Relaxed structures: amorphous Ni50Au40Ca10

A learned potential made each cell by melting and quenching, and DFT then relaxed it at 0 K.

A cell of the glass, with its volume free (40 Au, 10 Ca and 50 Ni atoms), relaxed in r2SCAN:
100
Lattice="11.5666 0 0 0 11.5666 0 0 0 11.5666" pbc="T T T"
Ni 3.573 1.229 0.225
Au 0.064 6.789 0.158
Au 10.141 11.536 0.174
Au 1.429 11.463 0.468
Ni 5.468 2.432 0.57
Ni 5.421 11.377 0.679
Ni 9.223 2.454 0.871
Ni 3.631 4.055 0.873
Au 5.492 8.805 0.942
Ca 7.836 6.86 0.981
Ni 1.234 4.639 1.194
Au 7.945 9.946 1.432
Au 0.075 2.186 1.598
Ca 3.366 6.961 1.587
Au 10.14 4.877 1.658
Ni 3.381 10.244 1.699
Au 7.241 3.88 1.8
Ca 11.304 9.377 1.824
Ni 2.549 2.434 2.057
Ni 4.304 0.864 2.436
Ni 6.73 1.209 2.376
Ni 9.032 0.403 2.5
Ni 4.919 3.115 2.834
Ni 1.994 0.313 2.873
Au 0.844 6.727 2.949
Ni 5.688 10.434 2.869
Au 5.541 5.8 3.141
Au 2.644 4.618 3.336
Au 9.692 7.143 3.276
Au 9.479 2.739 3.41
Au 11.231 0.259 3.788
Au 1.863 9.141 3.856
Ni 1.106 2.35 4.113
Au 4.663 8.331 4.078
Au 9.478 9.732 4.146
Ni 3.744 10.83 4.089
Ni 7.409 11.156 4.136
Ni 6.876 2.814 4.285
Au 8.059 5.123 4.283
Ni 3.351 1.971 4.401
Ni 5.535 0.901 4.458
Ca 11.114 4.758 4.719
Ni 4.609 4.178 4.923
Ni 9.075 0.827 5.048
Ca 7.409 7.974 5.162
Ni 1.75 11.443 5.169
Ni 5.587 10.36 5.562
Ni 11.06 1.987 5.83
Ni 8.919 3.174 5.89
Au 2.112 4.068 5.943
Ca 2.286 7.024 5.9
Au 10.631 7.55 5.9
Au 5.16 6.34 6.034
Ni 3.801 0.391 6.166
Ni 4.968 2.385 6.176
Ni 3.255 9.697 6.169
Ni 6.634 4.153 6.35
Ni 7.187 1.647 6.362
Ni 1.729 1.703 6.506
Ca 11.129 10.368 6.545
Au 7.895 10.66 6.723
Au 8.944 5.531 6.981
Ni 9.354 1.306 7.345
Ni 5.698 0.305 7.505
Au 5.285 8.673 7.504
Au 0.268 5.517 7.646
Ni 2.008 11.275 7.609
Ni 10.581 3.335 7.752
Au 4.14 4.412 7.773
Au 8.661 8.295 8.008
Ni 0.041 1.164 8.13
Ni 3.715 1.728 8.084
Ni 8.08 3.4 8.149
Ni 5.877 2.664 8.29
Au 2.521 8.724 8.442
Ni 4.064 10.755 8.535
Au 1.613 3.178 8.696
Au 11.498 7.996 8.719
Ni 7.451 1.027 8.821
Ca 6.568 5.939 8.752
Au 9.452 10.939 9.032
Au 0.534 10.57 9.57
Au 9.5 6.237 9.719
Ni 2.489 0.807 9.754
Au 9.46 2.216 9.868
Ca 6.736 9.899 9.885
Ni 5.18 0.897 9.964
Ca 2.402 5.742 9.981
Ni 4.137 3.112 10.133
Au 4.578 7.778 10.187
Ni 6.812 3.064 10.31
Ni 0.245 1.542 10.456
Au 11.249 4.162 10.634
Ni 3.767 10.488 10.821
Au 9.646 8.81 10.898
Ni 8.51 4.384 11.089
Ni 1.957 2.898 11.269
Au 5.584 5.173 11.346
Au 1.98 8.731 11.313
Au 7.509 0.846 11.446

A cell of the glass, with its volume free (40 Au, 10 Ca and 50 Ni atoms), relaxed in r2SCAN:
100
Lattice="11.5897 0 0 0 11.5897 0 0 0 11.5897" pbc="T T T"
Ni 11.185 3.794 0.038
Ca 1.993 9.095 0.179
Ni 1.814 2.921 0.541
Au 4.311 10.992 0.477
Ca 6.903 1.411 0.718
Au 6.836 9.822 0.723
Ni 2.051 0.504 0.833
Au 1.581 5.457 0.752
Au 11.146 7.299 0.926
Ni 11.534 1.619 1.04
Ni 5.747 4.238 1.125
Ca 7.532 6.854 1.206
Au 4.094 2.184 1.316
Au 4.321 6.403 1.353
Au 9.594 9.623 1.373
Ni 9.468 0.5 1.5
Ni 9.563 2.814 1.545
Ni 9.845 5.154 1.692
Ni 0.179 11.174 2.218
Ni 0.248 3.659 2.333
Ni 7.756 4.057 2.322
Au 2.065 7.384 2.658
Ni 1.546 1.699 2.8
Ni 5.909 2.777 3.147
Au 6.945 11.05 3.136
Ni 8.18 1.766 3.193
Ca 3.044 4.328 3.197
Ni 11.569 5.829 3.184
Au 9.747 7.719 3.228
Ni 10.751 1.661 3.342
Ca 4.143 0.377 3.493
Au 1.985 9.938 3.515
Au 5.957 5.463 3.634
Ca 4.884 8.462 3.554
Ni 9.849 3.721 3.71
Ni 8.611 5.587 3.911
Au 9.7 10.993 3.915
Ni 0.372 8.129 4.446
Ni 0.572 0.215 4.532
Ni 7.533 3.547 4.696
Ni 0.401 3.945 4.728
Au 7.465 7.652 4.904
Ni 1.922 2.051 5.113
Ni 6.66 1.318 5.183
Au 1.589 6.075 5.223
Ni 9.039 1.627 5.343
Au 4.403 2.709 5.265
Ni 10.457 6.196 5.317
Ni 11.275 2.045 5.746
Au 7.445 10.299 5.731
Ni 2.566 11.296 5.696
Au 4.191 6.055 5.764
Au 9.87 8.915 5.759
Au 2.993 8.695 5.948
Ni 9.72 3.97 5.974
Ni 0.591 9.98 5.968
Ni 7.919 5.442 6.182
Ni 5.881 4.363 6.408
Au 4.998 11.177 6.371
Ni 2.342 3.932 6.517
Ni 10.18 11.439 6.573
Ni 7.705 3.03 6.962
Ni 0.821 0.456 7.131
Ni 3.04 1.622 7.135
Au 0.476 7.725 7.131
Ni 7.922 0.692 7.333
Ca 5.75 7.934 7.314
Au 11.564 4.923 7.443
Ni 9.858 2.177 7.538
Ni 2.371 6.108 7.834
Au 5.612 1.895 7.857
Ni 0.862 2.54 7.936
Ca 9.348 7.078 7.917
Au 8.648 9.965 8.231
Au 2.922 10.904 8.243
Ni 9.027 4.359 8.316
Au 4.132 4.41 8.412
Au 6.812 5.474 8.577
Au 0.224 10.027 8.632
Au 3.188 8.344 8.795
Ni 10.542 0.638 8.996
Ni 8.098 2.12 9.263
Ni 10.69 3.335 9.403
Ca 5.906 10.828 9.38
Au 1.616 4.225 9.76
Au 0.803 7.096 9.841
Au 7.331 7.96 9.94
Ca 3.278 1.646 9.958
Ni 0.589 1.809 10.334
Au 5.841 3.199 10.251
Ni 3.264 6.302 10.273
Au 10.028 5.784 10.425
Au 10.055 8.683 10.364
Au 8.634 11.266 10.618
Ni 5.584 5.823 10.74
Ni 9.762 1.882 10.98
Au 4.829 8.362 11.039
Au 11.491 11.078 11.207
Au 8.18 4.072 11.314
Ni 3.746 4.283 11.39

A cell of the glass, with its volume free (40 Au, 10 Ca and 50 Ni atoms), relaxed in r2SCAN:
100
Lattice="11.5606 0 0 0 11.5606 0 0 0 11.5606" pbc="T T T"
Ca 5.791 9.986 0.073
Au 5.409 1.414 0.248
Au 4 7.631 0.399
Au 8.185 2.845 0.552
Ni 3.956 3.507 0.7
Au 9.143 10.229 0.809
Ca 10.908 1.403 0.87
Au 2.821 0.887 1.222
Au 6.14 4.981 1.543
Au 0.681 10.561 1.469
Ni 7.552 0.596 1.551
Au 10.779 8.014 1.669
Ca 9.412 5.201 1.827
Au 1.604 3.68 1.85
Ni 8.179 8.118 1.93
Ni 6.354 2.576 2.445
Au 3.642 9.953 2.361
Ni 5.212 0.449 2.616
Ni 7.175 10.149 2.556
Au 5.623 8.045 2.695
Ca 3.601 5.851 2.922
Au 9.012 2.157 3.048
Au 0.568 5.961 3.117
Au 3.88 2.625 3.348
Ni 7.483 6.514 3.442
Au 1.104 0.525 3.702
Ca 1.295 8.882 3.677
Ca 9.828 10.686 3.778
Ni 7.155 0.502 3.902
Au 9.83 7.499 4.156
Ni 5.498 10.333 4.242
Au 5.904 4.815 4.302
Au 8.856 4.431 4.584
Au 11.233 2.784 4.686
Ni 3.951 8.714 4.748
Ni 6.816 2.582 4.757
Au 7.576 8.938 4.798
Ni 3.158 10.983 4.9
Au 2.009 4.308 4.994
Ni 5.054 0.901 5.217
Ni 5.601 7.162 5.223
Au 2.235 6.991 5.586
Au 8.909 1.363 5.663
Au 2.498 1.736 5.794
Ni 4.776 3.169 5.835
Ni 7.8 6.432 5.783
Ca 11.038 5.688 6.049
Ni 6.962 11.215 6.105
Ni 4.163 5.441 6.225
Au 11.486 8.95 6.193
Ni 2.474 9.359 6.513
Ni 4.752 10.319 6.52
Ni 7.247 4.224 6.581
Ni 9.194 7.974 6.756
Ca 0.075 0.563 6.865
Ni 6.607 1.905 6.988
Au 9.217 10.44 6.97
Ni 4.224 7.736 7.127
Ni 0.841 3.419 7.271
Au 9.855 3.186 7.431
Ni 6.058 6.18 7.402
Au 6.631 8.722 7.419
Ni 3.151 3.723 7.464
Ni 2.903 11.431 7.553
Ni 4.421 1.576 7.664
Ni 1.751 5.693 7.734
Ni 5.441 3.817 8.06
Ni 8.364 0.99 8.189
Au 8.761 5.908 8.166
Ni 6.224 11.273 8.333
Au 11.357 7.393 8.524
Ni 2.252 1.874 8.618
Au 1.07 9.965 8.588
Ni 3.991 5.548 8.743
Ni 7.632 3.373 8.768
Ni 11.137 4.87 8.895
Au 4.326 9.774 8.995
Au 2.572 7.65 9.154
Ni 6.039 1.77 9.361
Ni 0.125 2.363 9.351
Ni 1.817 4.146 9.423
Ni 6.58 5.473 9.503
Ni 5.287 7.443 9.497
Ca 8.57 8.945 9.545
Au 10.441 0.049 9.643
Ni 3.998 3.174 9.847
Ni 3.819 0.64 9.898
Ni 9.438 2.431 9.904
Ni 1.386 0.374 10.244
Ni 8.674 4.635 10.425
Au 7.79 0.288 10.542
Ni 6.171 3.673 10.798
Au 11.342 9.183 10.83
Au 10.007 6.669 10.869
Ni 4.63 5.432 10.994
Ni 1.971 2.562 11.067
Au 2.696 9.954 11.206
Au 11.219 3.999 11.294
Ca 1.421 6.306 11.499
Au 7.071 7.083 11.45

A cell of the glass, with its volume free (40 Au, 10 Ca and 50 Ni atoms), relaxed in r2SCAN:
100
Lattice="11.5704 0 0 0 11.5704 0 0 0 11.5704" pbc="T T T"
Ni 11.503 4.681 0.13
Ni 3.748 6.642 0.175
Ca 8.441 0.749 0.252
Au 9.714 9.654 0.389
Ca 6.544 3.986 0.719
Ni 2.272 4.948 0.915
Ni 3.428 8.917 0.895
Ni 11.114 6.939 0.976
Au 0.866 9.324 1.032
Au 11.55 0.499 1.109
Au 6.041 7.255 1.052
Au 3.861 2.756 1.311
Ni 1.284 2.859 1.284
Ni 10.547 2.914 1.497
Au 5.591 10.111 1.591
Ni 1.838 7.071 1.652
Au 9.369 5.04 1.869
Ni 4.395 5.26 1.963
Au 8.615 7.715 1.961
Ca 2.859 11.558 2.005
Au 6.006 1.205 2.346
Ni 0.396 5.059 2.38
Ni 3.948 7.456 2.667
Au 8.156 10.518 2.676
Ni 10.843 10.204 2.816
Ni 2.588 4.215 3.041
Au 6.816 5.577 3.119
Au 9.904 1.269 3.267
Ni 11.342 7.444 3.279
Ni 1.83 8.742 3.377
Ni 0.402 2.917 3.504
Au 7.841 3.041 3.458
Ni 5.012 3.354 3.484
Ni 4.015 9.646 3.591
Ni 2.656 2.16 3.906
Ni 1.858 6.283 3.908
Au 6.221 8.15 4.033
Ni 9.093 6.271 4.096
Ni 5.945 10.934 4.101
Ni 9.433 8.714 4.164
Au 0.82 0.307 4.289
Ni 11.106 5.158 4.506
Au 4.381 5.559 4.528
Ni 7.861 0.719 4.769
Ni 9.809 10.948 4.909
Ni 5.848 1.88 5.036
Ni 3.554 7.86 5.008
Ni 0.042 9.443 4.956
Ni 1.603 4.17 5.125
Au 3.839 0.375 5.188
Ni 7.7 9.906 5.258
Ni 2.332 9.906 5.383
Ni 10.647 7.334 5.581
Ni 3.848 3.283 5.671
Ni 1.365 7.621 5.663
Ca 6.901 4.638 5.837
Ni 8.14 7.517 5.842
Ni 4.879 9.62 5.875
Ca 10.476 2.653 6.003
Ni 1.858 1.792 6.147
Ni 9.522 5.497 6.303
Ni 2.911 6.059 6.537
Ni 6.224 11.459 6.46
Ni 9.652 9.233 6.646
Ni 0.36 5.65 6.674
Au 5.274 7.251 6.901
Au 11.266 11.481 6.931
Au 7.505 2.075 7.018
Ni 8.644 11.359 7.029
Ni 3.024 8.501 7.289
Au 2.075 3.944 7.576
Au 0.432 8.894 7.631
Au 7.093 9.204 7.606
Au 2.406 11.039 7.688
Au 4.789 4.66 7.803
Ni 10.23 7.03 7.968
Ca 4.371 1.595 8.053
Au 7.663 6.5 8.134
Au 9.001 4.04 8.245
Ni 4.739 10.119 8.169
Ni 1.558 6.731 8.44
Au 0.881 1.797 8.578
Au 9.701 1.279 9.029
Au 6.881 0.148 9.054
Au 11.473 4.898 9.194
Au 9.275 9.912 9.232
Au 6.575 3.28 9.462
Au 3.195 8.164 9.804
Ca 0.519 10.816 10.028
Au 5.714 6.079 10.092
Au 11.217 8.005 10.148
Ca 3.154 4.259 10.187
Ca 6.311 9.139 10.446
Au 3.708 10.709 10.523
Ca 8.869 6.438 10.769
Au 2.367 1.499 10.92
Ni 11.5 2.383 10.875
Au 9.188 3.469 10.921
Ni 1.441 6.479 10.906
Au 5.399 1.275 11.096

A cell of the glass, with its volume free (40 Au, 10 Ca and 50 Ni atoms), relaxed in r2SCAN:
100
Lattice="11.5633 0 0 0 11.5633 0 0 0 11.5633" pbc="T T T"
Ni 2.042 9.268 0.01
Au 2.115 4.408 0.269
Ca 5.088 5.439 0.343
Ni 2.344 6.903 0.317
Au 8.91 9.853 0.317
Ni 5.075 0.566 0.832
Ca 8.759 1.685 0.788
Au 10.933 3.754 0.793
Au 7.923 4.551 0.837
Ni 5.82 9.043 0.822
Au 11.512 10.408 1.099
Au 7.67 7.322 1.154
Ni 0.363 6.112 1.438
Ni 1.285 2.155 1.473
Ni 3.667 8.359 1.492
Au 6.061 2.702 1.825
Au 7.104 11.206 1.947
Ni 1.295 8.202 2.041
Ni 3.199 0.929 2.142
Ni 2.332 10.347 2.096
Au 10.248 7.924 2.269
Au 3.553 3.569 2.491
Ni 4.647 10.275 2.465
Ni 2.721 6.267 2.679
Au 5.226 6.981 2.903
Ni 6.632 4.862 3.039
Au 10.67 2.303 3.145
Ni 6.715 9.1 3.135
Au 1.05 4.373 3.191
Ca 9.662 10.809 3.344
Ni 5.237 0.77 3.384
Au 1.056 0.559 3.584
Au 8.031 2.672 3.719
Ca 9.806 5.121 3.689
Ni 0.586 6.987 3.942
Ni 0.726 9.59 3.892
Au 7.812 7.076 3.98
Au 3.134 8.568 4.078
Ni 3.262 11.072 4.306
Ni 3.293 1.9 4.399
Ni 5.573 2.797 4.533
Au 4.278 5.011 4.744
Au 7.336 0.176 4.825
Ni 5.396 10.064 4.783
Au 10.258 8.532 5.043
Ni 9.58 1.46 5.286
Au 7.094 4.717 5.514
Ni 7.793 9.124 5.561
Ni 11.29 11.241 5.614
Ni 4.848 0.664 5.785
Au 2.28 6.59 5.786
Ca 1.096 3.584 6.027
Ca 5.494 7.443 6.05
Au 2.065 0.659 6.328
Ni 8.588 6.768 6.348
Au 11.144 6.325 6.524
Ni 9.147 10.887 6.533
Au 4.044 2.919 6.671
Au 9.545 4.014 6.829
Au 3.803 9.966 6.834
Ca 1.002 9.155 6.959
Ca 7.266 2.105 7.156
Au 6.501 10.591 7.224
Au 10.71 1.471 7.449
Ni 3.754 5.387 7.459
Ni 9.657 8.671 7.52
Ni 7.266 5.439 7.873
Ni 3.352 7.767 8.098
Ni 1.485 5.979 8.155
Ni 7.558 7.906 8.191
Ni 9.395 6.169 8.519
Ni 10.455 10.706 8.513
Au 1.273 0.489 8.942
Ca 4.277 0.755 8.856
Au 5.361 4.006 8.886
Ni 8.259 10.079 8.942
Au 2.505 3.531 8.989
Ni 11.237 7.51 8.962
Au 5.455 6.77 9.063
Ni 5.177 9.402 9.053
Ca 11.162 3.657 9.391
Ni 2.804 9.964 9.377
Au 8.846 0.984 9.514
Au 8.245 3.829 9.633
Ni 1.76 7.899 9.721
Ni 3.145 5.92 9.794
Ni 9.316 8.226 9.962
Ni 0.347 9.833 9.993
Ni 7.649 6.286 10.199
Ni 0.74 5.948 10.436
Ni 6.928 8.486 10.451
Au 6.565 11.036 10.583
Au 6.278 2.191 10.651
Ni 4.038 8.091 10.676
Au 11.328 1.168 11.123
Au 9.93 6.014 11.203
Au 3.484 2.185 11.347
Ni 4.121 10.334 11.389
Ni 2.087 0.064 11.484
Ni 11.469 8.032 11.463

A cell of the glass, with its volume free (40 Au, 10 Ca and 50 Ni atoms), relaxed in r2SCAN:
100
Lattice="11.5374 0 0 0 11.5374 0 0 0 11.5374" pbc="T T T"
Au 7.95 1.302 0.018
Ni 5.188 1.458 0.428
Au 4.198 8.582 0.463
Au 10.624 2.172 0.661
Ca 2.051 1.819 0.836
Ni 8.443 3.741 0.775
Ni 7.016 7.534 0.758
Au 2.017 4.932 0.939
Ni 4.381 3.758 1.222
Ni 6.445 5.192 1.337
Ni 11.282 8.818 1.254
Au 9.02 10.578 1.281
Ni 2.219 10.254 1.382
Ni 8.672 5.935 1.55
Ni 10.977 6.461 1.659
Ni 1.821 7.549 1.796
Ni 4.425 11.108 1.782
Ni 6.587 2.819 1.856
Ni 8.944 8.202 2.131
Ni 6.585 0.462 2.174
Ni 10.234 4.253 2.321
Au 4.358 6.466 2.317
Au 11.425 0.042 2.415
Au 6.284 9.26 2.57
Ni 4.63 1.806 2.726
Au 8.89 1.896 2.876
Ni 3.671 9.131 2.953
Ni 6.944 6.745 3.095
Ni 8.046 4.358 3.277
Ni 1.227 9.477 3.281
Au 2.516 0.427 3.387
Au 2.864 3.569 3.356
Au 0.747 5.241 3.473
Ni 11.425 7.602 3.594
Au 5.541 4.334 3.735
Ni 9.335 6.539 3.753
Ca 0.218 2.427 4.016
Au 10.095 9.694 3.991
Au 7.687 11.076 4.205
Ni 6.584 1.976 4.256
Au 2.498 7.251 4.324
Au 4.964 11.294 4.473
Ni 7.825 8.461 4.561
Ni 9.991 4.57 4.8
Ni 0.698 11.144 4.965
Ni 4.256 2.252 5.076
Au 5.134 8.204 5.064
Ni 2.875 9.825 5.093
Au 9.848 0.747 5.384
Ni 8.493 2.943 5.364
Ni 0.687 8.727 5.497
Ca 7.389 5.886 5.693
Ni 2.732 0.599 5.985
Ca 3.911 5.218 6.099
Au 9.792 7.769 6.19
Au 1.927 3.048 6.323
Ca 0.518 5.889 6.301
Ni 8.503 10.134 6.415
Au 6.261 3.381 6.497
Ni 10.824 10.2 6.603
Ni 2.577 8.086 6.75
Au 7.257 0.835 6.812
Au 10.72 3.059 6.827
Ni 0.387 0.868 7.031
Ni 1.64 10.345 7.036
Au 7.01 8.369 7.235
Ca 4.829 10.493 7.408
Au 4.176 2.151 7.646
Au 9.493 5.29 7.601
Ni 9.582 0.205 7.931
Ni 0.299 8.417 7.904
Au 4.563 7.312 7.988
Ni 9.573 9.24 8.455
Au 6.597 5.292 8.556
Ni 7.663 10.572 8.741
Au 2.178 0.754 8.836
Ni 0.047 10.652 8.823
Ca 8.453 2.862 8.929
Au 1.949 6.674 8.872
Ni 8.638 7.156 9.044
Au 2.659 9.357 9.077
Ni 10.891 6.625 9.246
Ca 1.156 3.933 9.293
Au 6.041 1.026 9.408
Au 11.052 1.581 9.529
Au 6.343 7.918 9.919
Ni 9.472 11.111 10.246
Au 3.742 2.816 10.269
Ni 11.082 8.784 10.26
Ca 4.231 5.907 10.731
Ni 8.577 9.007 10.67
Au 6.289 3.632 10.841
Ni 7.815 5.752 10.859
Au 3.587 11.21 10.887
Au 10.469 4.751 11.123
Ni 0.696 6.706 11.192
Ni 1.699 8.76 11.276
Ca 6.382 10.399 11.344
Au 0.322 11.041 11.323
Ni 9.723 7.208 11.381
